Relaxed structures from a DFT study of CCHCH2CHCCH2CH2CHO adsorbed on Ir(111)

They can include metastable forms and reference structures, such as a clean host or a free molecule. Learned potentials proposed many of the starting structures, and made any amorphous part.

A slab (C8H9Ir96O), relaxed in rev-vdW-DF2 with the first 64 atoms held:
114
Lattice="10.9144 0 0 -5.4572 9.4522 0 0 0 27.5" pbc="T T F"
Ir 1.364 0.788 6
Ir 4.093 0.788 6
Ir 6.822 0.788 6
Ir 9.55 0.788 6
Ir 0 3.151 6
Ir 2.729 3.151 6
Ir 5.457 3.151 6
Ir 8.186 3.151 6
Ir -1.364 5.514 6
Ir 1.364 5.514 6
Ir 4.093 5.514 6
Ir 6.822 5.514 6
Ir -2.729 7.877 6
Ir 0 7.877 6
Ir 2.729 7.877 6
Ir 5.457 7.877 6
Ir 0 0 8.228
Ir 2.729 0 8.228
Ir 5.457 0 8.228
Ir 8.186 0 8.228
Ir -1.364 2.363 8.228
Ir 1.364 2.363 8.228
Ir 4.093 2.363 8.228
Ir 6.822 2.363 8.228
Ir -2.729 4.726 8.228
Ir 0 4.726 8.228
Ir 2.729 4.726 8.228
Ir 5.457 4.726 8.228
Ir -4.093 7.089 8.228
Ir -1.364 7.089 8.228
Ir 1.364 7.089 8.228
Ir 4.093 7.089 8.228
Ir 0 1.575 10.456
Ir 2.729 1.575 10.456
Ir 5.457 1.575 10.456
Ir 8.186 1.575 10.456
Ir -1.364 3.938 10.456
Ir 1.364 3.938 10.456
Ir 4.093 3.938 10.456
Ir 6.822 3.938 10.456
Ir -2.729 6.301 10.456
Ir 0 6.301 10.456
Ir 2.729 6.301 10.456
Ir 5.457 6.301 10.456
Ir -4.093 8.665 10.456
Ir -1.364 8.665 10.456
Ir 1.364 8.665 10.456
Ir 4.093 8.665 10.456
Ir 1.364 0.788 12.684
Ir 4.093 0.788 12.684
Ir 6.822 0.788 12.684
Ir 9.55 0.788 12.684
Ir 0 3.151 12.684
Ir 2.729 3.151 12.684
Ir 5.457 3.151 12.684
Ir 8.186 3.151 12.684
Ir -1.364 5.514 12.684
Ir 1.364 5.514 12.684
Ir 4.093 5.514 12.684
Ir 6.822 5.514 12.684
Ir -2.729 7.877 12.684
Ir 0 7.877 12.684
Ir 2.729 7.877 12.684
Ir 5.457 7.877 12.684
Ir 8.195 0.002 14.886
Ir 1.388 2.346 14.918
Ir 9.555 2.342 14.901
Ir 4.079 2.35 14.926
Ir 6.82 2.357 14.904
Ir 0.002 4.723 14.892
Ir 2.741 4.732 14.896
Ir 5.455 4.737 14.899
Ir 8.178 4.726 14.885
Ir -1.362 7.082 14.89
Ir 1.391 7.1 14.924
Ir 4.1 7.095 14.911
Ir 6.817 7.084 14.9
Ir -2.726 9.441 14.899
Ir 0.016 9.448 14.911
Ir 5.463 9.43 14.923
Ir 0 1.628 17.057
Ir 5.437 1.595 17.074
Ir -1.376 3.936 17.073
Ir 4.107 3.94 17.07
Ir 1.353 3.958 17.067
Ir 6.823 3.956 17.081
Ir -2.716 6.29 17.075
Ir -0.017 6.279 17.073
Ir -1.327 8.635 17.055
Ir 1.322 8.644 17.146
Ir -4.037 8.692 17.136
Ir 2.731 1.588 17.168
Ir 8.18 1.62 17.181
Ir 2.708 6.251 17.154
Ir 5.473 6.305 17.213
Ir 4.181 8.647 17.251
C 8.231 0.042 18.403
C 4.613 7.311 18.843
O 2.213 1.172 19.08
C 3.299 6.66 19.15
C -3.658 9.302 19.144
C 1.902 8.82 19.294
H -2.809 8.646 19.447
H 3.439 5.694 19.668
H -0.163 0.406 19.821
H 1.166 9.417 19.844
C 2.29 7.506 19.935
C 5.48 7.696 20.046
H 1.378 6.91 20.103
H 6.3 6.961 20.135
C -4.847 9.111 20.068
H 2.703 7.725 20.944
H 4.863 7.569 20.953
H -4.503 9.33 21.098

A slab (C8H9Ir96O), relaxed in rev-vdW-DF2 with the first 64 atoms held:
114
Lattice="10.9144 0 0 -5.4572 9.4522 0 0 0 27.5" pbc="T T F"
Ir 1.364 0.788 6
Ir 4.093 0.788 6
Ir 6.822 0.788 6
Ir 9.55 0.788 6
Ir 0 3.151 6
Ir 2.729 3.151 6
Ir 5.457 3.151 6
Ir 8.186 3.151 6
Ir -1.364 5.514 6
Ir 1.364 5.514 6
Ir 4.093 5.514 6
Ir 6.822 5.514 6
Ir -2.729 7.877 6
Ir 0 7.877 6
Ir 2.729 7.877 6
Ir 5.457 7.877 6
Ir 0 0 8.228
Ir 2.729 0 8.228
Ir 5.457 0 8.228
Ir 8.186 0 8.228
Ir -1.364 2.363 8.228
Ir 1.364 2.363 8.228
Ir 4.093 2.363 8.228
Ir 6.822 2.363 8.228
Ir -2.729 4.726 8.228
Ir 0 4.726 8.228
Ir 2.729 4.726 8.228
Ir 5.457 4.726 8.228
Ir -4.093 7.089 8.228
Ir -1.364 7.089 8.228
Ir 1.364 7.089 8.228
Ir 4.093 7.089 8.228
Ir 0 1.575 10.456
Ir 2.729 1.575 10.456
Ir 5.457 1.575 10.456
Ir 8.186 1.575 10.456
Ir -1.364 3.938 10.456
Ir 1.364 3.938 10.456
Ir 4.093 3.938 10.456
Ir 6.822 3.938 10.456
Ir -2.729 6.301 10.456
Ir 0 6.301 10.456
Ir 2.729 6.301 10.456
Ir 5.457 6.301 10.456
Ir -4.093 8.665 10.456
Ir -1.364 8.665 10.456
Ir 1.364 8.665 10.456
Ir 4.093 8.665 10.456
Ir 1.364 0.788 12.684
Ir 4.093 0.788 12.684
Ir 6.822 0.788 12.684
Ir 9.55 0.788 12.684
Ir 0 3.151 12.684
Ir 2.729 3.151 12.684
Ir 5.457 3.151 12.684
Ir 8.186 3.151 12.684
Ir -1.364 5.514 12.684
Ir 1.364 5.514 12.684
Ir 4.093 5.514 12.684
Ir 6.822 5.514 12.684
Ir -2.729 7.877 12.684
Ir 0 7.877 12.684
Ir 2.729 7.877 12.684
Ir 5.457 7.877 12.684
Ir -1.354 2.372 14.917
Ir 1.368 2.373 14.907
Ir 4.099 2.355 14.892
Ir 6.833 2.353 14.885
Ir 0 4.734 14.893
Ir 2.716 4.724 14.912
Ir 5.461 4.719 14.892
Ir -2.706 4.761 14.941
Ir -4.086 7.089 14.885
Ir -1.342 7.09 14.928
Ir 1.365 7.08 14.915
Ir 4.084 7.087 14.883
Ir -5.438 9.438 14.927
Ir -2.717 9.447 14.906
Ir 0.012 9.436 14.898
Ir 2.724 9.442 14.898
Ir 0.006 1.534 17.074
Ir 2.742 1.585 17.067
Ir 5.47 1.567 17.075
Ir 8.178 1.562 17.08
Ir 1.43 3.886 17.149
Ir 4.134 3.903 17.078
Ir 6.834 3.905 17.079
Ir -2.809 6.308 17.119
Ir 2.804 6.276 17.14
Ir 5.429 6.265 17.051
Ir -4.134 8.643 17.119
Ir -1.379 8.689 17.14
Ir 4.085 8.661 17.064
Ir -1.393 3.906 17.184
Ir -0.007 6.364 17.244
Ir 1.375 8.65 17.202
C -0.033 4.721 18.399
C 0.985 7.399 18.83
O -3.312 7.696 18.84
C 2.188 6.567 19.14
C -2.099 8.383 19.108
C 0.985 4.295 19.289
H -2.343 9.388 19.5
H 2.964 7.162 19.656
H 0.826 3.362 19.84
C 1.936 5.28 19.932
H -1.379 6.527 19.911
C 0.236 7.972 20.034
H 0.344 9.07 20.045
H 2.901 4.777 20.111
C -1.246 7.606 20.092
H 1.535 5.542 20.936
H 0.731 7.603 20.95
H -1.631 7.819 21.107

A slab (C8H9Ir96O), relaxed in rev-vdW-DF2 with the first 64 atoms held:
114
Lattice="10.9144 0 0 -5.4572 9.4522 0 0 0 27.5" pbc="T T F"
Ir 1.364 0.788 6
Ir 4.093 0.788 6
Ir 6.822 0.788 6
Ir 9.55 0.788 6
Ir 0 3.151 6
Ir 2.729 3.151 6
Ir 5.457 3.151 6
Ir 8.186 3.151 6
Ir -1.364 5.514 6
Ir 1.364 5.514 6
Ir 4.093 5.514 6
Ir 6.822 5.514 6
Ir -2.729 7.877 6
Ir 0 7.877 6
Ir 2.729 7.877 6
Ir 5.457 7.877 6
Ir 0 0 8.228
Ir 2.729 0 8.228
Ir 5.457 0 8.228
Ir 8.186 0 8.228
Ir -1.364 2.363 8.228
Ir 1.364 2.363 8.228
Ir 4.093 2.363 8.228
Ir 6.822 2.363 8.228
Ir -2.729 4.726 8.228
Ir 0 4.726 8.228
Ir 2.729 4.726 8.228
Ir 5.457 4.726 8.228
Ir -4.093 7.089 8.228
Ir -1.364 7.089 8.228
Ir 1.364 7.089 8.228
Ir 4.093 7.089 8.228
Ir 0 1.575 10.456
Ir 2.729 1.575 10.456
Ir 5.457 1.575 10.456
Ir 8.186 1.575 10.456
Ir -1.364 3.938 10.456
Ir 1.364 3.938 10.456
Ir 4.093 3.938 10.456
Ir 6.822 3.938 10.456
Ir -2.729 6.301 10.456
Ir 0 6.301 10.456
Ir 2.729 6.301 10.456
Ir 5.457 6.301 10.456
Ir -4.093 8.665 10.456
Ir -1.364 8.665 10.456
Ir 1.364 8.665 10.456
Ir 4.093 8.665 10.456
Ir 1.364 0.788 12.684
Ir 4.093 0.788 12.684
Ir 6.822 0.788 12.684
Ir 9.55 0.788 12.684
Ir 0 3.151 12.684
Ir 2.729 3.151 12.684
Ir 5.457 3.151 12.684
Ir 8.186 3.151 12.684
Ir -1.364 5.514 12.684
Ir 1.364 5.514 12.684
Ir 4.093 5.514 12.684
Ir 6.822 5.514 12.684
Ir -2.729 7.877 12.684
Ir 0 7.877 12.684
Ir 2.729 7.877 12.684
Ir 5.457 7.877 12.684
Ir 2.729 0.003 14.895
Ir 5.475 0.009 14.908
Ir 9.558 2.334 14.896
Ir 1.363 2.353 14.893
Ir 4.096 2.357 14.894
Ir 6.827 2.35 14.9
Ir 0.002 4.713 14.901
Ir 2.725 4.723 14.902
Ir 5.457 4.723 14.898
Ir 8.19 4.712 14.888
Ir -4.067 7.077 14.941
Ir -1.348 7.088 14.893
Ir 4.09 7.092 14.898
Ir 2.738 9.448 14.919
Ir 5.447 9.449 14.903
Ir 1.346 7.08 14.961
Ir 2.739 1.573 17.076
Ir -1.392 3.941 17.052
Ir 1.398 3.919 17.068
Ir 4.104 3.92 17.082
Ir 6.793 3.987 17.056
Ir -2.704 6.343 17.125
Ir 0.007 6.296 17.146
Ir 2.746 6.276 17.081
Ir 5.457 6.293 17.079
Ir -4.071 8.674 17.079
Ir -1.386 8.693 17.067
Ir -0.008 1.575 17.174
Ir 5.464 1.601 17.197
Ir 1.378 8.596 17.185
Ir 4.14 8.626 17.168
Ir 8.246 1.645 17.303
C 6.811 0.853 18.454
C 9.69 1.364 18.857
O -1.33 5.934 18.887
C -1.549 4.54 19.043
C 4.1 9.351 19.17
C 1.522 9.206 19.328
H 8.327 4.409 19.403
H 0.428 3.768 19.515
H 5.006 8.974 19.679
C -0.604 3.743 19.916
H 0.646 8.842 19.879
C 2.864 8.906 19.961
C -1.089 2.289 20.067
H 2.93 7.82 20.139
H 8.84 2.304 20.575
H -0.4 1.778 20.767
H -0.574 4.199 20.925
H 2.885 9.383 20.965

A slab (C8H9Ir96O), relaxed in rev-vdW-DF2 with the first 64 atoms held:
114
Lattice="10.9144 0 0 -5.4572 9.4522 0 0 0 27.5" pbc="T T F"
Ir 1.364 0.788 6
Ir 4.093 0.788 6
Ir 6.822 0.788 6
Ir 9.55 0.788 6
Ir 0 3.151 6
Ir 2.729 3.151 6
Ir 5.457 3.151 6
Ir 8.186 3.151 6
Ir -1.364 5.514 6
Ir 1.364 5.514 6
Ir 4.093 5.514 6
Ir 6.822 5.514 6
Ir -2.729 7.877 6
Ir 0 7.877 6
Ir 2.729 7.877 6
Ir 5.457 7.877 6
Ir 0 0 8.228
Ir 2.729 0 8.228
Ir 5.457 0 8.228
Ir 8.186 0 8.228
Ir -1.364 2.363 8.228
Ir 1.364 2.363 8.228
Ir 4.093 2.363 8.228
Ir 6.822 2.363 8.228
Ir -2.729 4.726 8.228
Ir 0 4.726 8.228
Ir 2.729 4.726 8.228
Ir 5.457 4.726 8.228
Ir -4.093 7.089 8.228
Ir -1.364 7.089 8.228
Ir 1.364 7.089 8.228
Ir 4.093 7.089 8.228
Ir 0 1.575 10.456
Ir 2.729 1.575 10.456
Ir 5.457 1.575 10.456
Ir 8.186 1.575 10.456
Ir -1.364 3.938 10.456
Ir 1.364 3.938 10.456
Ir 4.093 3.938 10.456
Ir 6.822 3.938 10.456
Ir -2.729 6.301 10.456
Ir 0 6.301 10.456
Ir 2.729 6.301 10.456
Ir 5.457 6.301 10.456
Ir -4.093 8.665 10.456
Ir -1.364 8.665 10.456
Ir 1.364 8.665 10.456
Ir 4.093 8.665 10.456
Ir 1.364 0.788 12.684
Ir 4.093 0.788 12.684
Ir 6.822 0.788 12.684
Ir 9.55 0.788 12.684
Ir 0 3.151 12.684
Ir 2.729 3.151 12.684
Ir 5.457 3.151 12.684
Ir 8.186 3.151 12.684
Ir -1.364 5.514 12.684
Ir 1.364 5.514 12.684
Ir 4.093 5.514 12.684
Ir 6.822 5.514 12.684
Ir -2.729 7.877 12.684
Ir 0 7.877 12.684
Ir 2.729 7.877 12.684
Ir 5.457 7.877 12.684
Ir 0.016 0.004 14.889
Ir 2.733 0.001 14.921
Ir 1.389 2.348 14.921
Ir -1.351 2.365 14.887
Ir 4.088 2.353 14.92
Ir 6.819 2.36 14.89
Ir -2.721 4.743 14.9
Ir 0.017 4.735 14.922
Ir 2.745 4.71 14.902
Ir 5.455 4.72 14.914
Ir -4.07 7.099 14.918
Ir -1.355 7.097 14.884
Ir 1.358 7.088 14.886
Ir 4.098 7.085 14.894
Ir -0.025 9.437 14.918
Ir 2.724 9.447 14.892
Ir -0.024 1.563 17.072
Ir 5.529 1.566 17.063
Ir 8.202 1.573 17.076
Ir -1.365 3.894 17.066
Ir 1.326 3.941 17.087
Ir 4.122 3.946 17.121
Ir 6.84 3.92 17.063
Ir -2.773 6.253 17.129
Ir 2.719 6.317 17.073
Ir 5.437 6.302 17.067
Ir -4.153 8.661 17.141
Ir 1.414 8.677 17.077
Ir 4.088 8.655 17.069
Ir 0.041 6.293 17.177
Ir -1.352 8.745 17.278
Ir 2.718 1.61 17.381
C -1.311 7.069 18.404
C 3.123 0.18 18.886
H 1.848 3.49 19.148
O 3.899 3.677 19.097
C 2.82 2.869 19.2
C -3.561 8.826 19.165
C -2.326 6.591 19.274
H -4.339 9.406 19.688
H 4.812 1.177 19.834
H -2.145 5.645 19.796
C -3.322 7.52 19.924
H 6.636 6.986 20.047
C 3.802 0.811 20.085
C 2.904 1.999 20.449
H 1.899 1.66 20.743
H 3.897 0.089 20.915
H -2.968 7.759 20.95
H 3.321 2.604 21.271

A slab (C8H9Ir96O), relaxed in rev-vdW-DF2 with the first 64 atoms held:
114
Lattice="10.9144 0 0 -5.4572 9.4522 0 0 0 27.5" pbc="T T F"
Ir 1.364 0.788 6
Ir 4.093 0.788 6
Ir 6.822 0.788 6
Ir 9.55 0.788 6
Ir 0 3.151 6
Ir 2.729 3.151 6
Ir 5.457 3.151 6
Ir 8.186 3.151 6
Ir -1.364 5.514 6
Ir 1.364 5.514 6
Ir 4.093 5.514 6
Ir 6.822 5.514 6
Ir -2.729 7.877 6
Ir 0 7.877 6
Ir 2.729 7.877 6
Ir 5.457 7.877 6
Ir 0 0 8.228
Ir 2.729 0 8.228
Ir 5.457 0 8.228
Ir 8.186 0 8.228
Ir -1.364 2.363 8.228
Ir 1.364 2.363 8.228
Ir 4.093 2.363 8.228
Ir 6.822 2.363 8.228
Ir -2.729 4.726 8.228
Ir 0 4.726 8.228
Ir 2.729 4.726 8.228
Ir 5.457 4.726 8.228
Ir -4.093 7.089 8.228
Ir -1.364 7.089 8.228
Ir 1.364 7.089 8.228
Ir 4.093 7.089 8.228
Ir 0 1.575 10.456
Ir 2.729 1.575 10.456
Ir 5.457 1.575 10.456
Ir 8.186 1.575 10.456
Ir -1.364 3.938 10.456
Ir 1.364 3.938 10.456
Ir 4.093 3.938 10.456
Ir 6.822 3.938 10.456
Ir -2.729 6.301 10.456
Ir 0 6.301 10.456
Ir 2.729 6.301 10.456
Ir 5.457 6.301 10.456
Ir -4.093 8.665 10.456
Ir -1.364 8.665 10.456
Ir 1.364 8.665 10.456
Ir 4.093 8.665 10.456
Ir 1.364 0.788 12.684
Ir 4.093 0.788 12.684
Ir 6.822 0.788 12.684
Ir 9.55 0.788 12.684
Ir 0 3.151 12.684
Ir 2.729 3.151 12.684
Ir 5.457 3.151 12.684
Ir 8.186 3.151 12.684
Ir -1.364 5.514 12.684
Ir 1.364 5.514 12.684
Ir 4.093 5.514 12.684
Ir 6.822 5.514 12.684
Ir -2.729 7.877 12.684
Ir 0 7.877 12.684
Ir 2.729 7.877 12.684
Ir 5.457 7.877 12.684
Ir -1.366 2.379 14.912
Ir 1.368 2.371 14.902
Ir 4.099 2.355 14.896
Ir 6.828 2.355 14.891
Ir -0.001 4.732 14.89
Ir 2.72 4.724 14.91
Ir 5.462 4.724 14.897
Ir -2.708 4.754 14.934
Ir -4.071 7.078 14.91
Ir -1.342 7.078 14.924
Ir 1.368 7.082 14.915
Ir 4.09 7.089 14.885
Ir -2.714 9.439 14.901
Ir 0.009 9.429 14.909
Ir 2.71 9.441 14.907
Ir 5.449 9.45 14.887
Ir -4.15 8.704 17.046
Ir -0.006 1.542 17.064
Ir 2.744 1.576 17.07
Ir 5.469 1.57 17.084
Ir 8.176 1.567 17.082
Ir 1.437 3.882 17.132
Ir 4.138 3.912 17.075
Ir 6.832 3.915 17.083
Ir 2.815 6.281 17.131
Ir 5.456 6.291 17.071
Ir -1.424 8.677 17.129
Ir 4.086 8.668 17.067
Ir -1.389 3.907 17.182
Ir -2.776 6.327 17.18
Ir 0.025 6.357 17.218
Ir 1.362 8.657 17.239
C -0.017 4.721 18.388
C 0.97 7.358 18.847
C 2.205 6.549 19.13
O -2.434 6.82 19.115
C -2.098 8.151 19.104
H -3.021 8.777 19.241
C 1.004 4.283 19.273
H 2.969 7.155 19.648
H 0.835 3.35 19.822
H 4.689 0.171 19.899
C 1.994 5.24 19.899
H 2.963 4.725 20.004
C 0.202 7.684 20.116
C -1.03 8.572 20.099
H -0.101 6.709 20.543
H 0.933 8.114 20.828
H 1.658 5.472 20.932
H -1.481 8.539 21.11
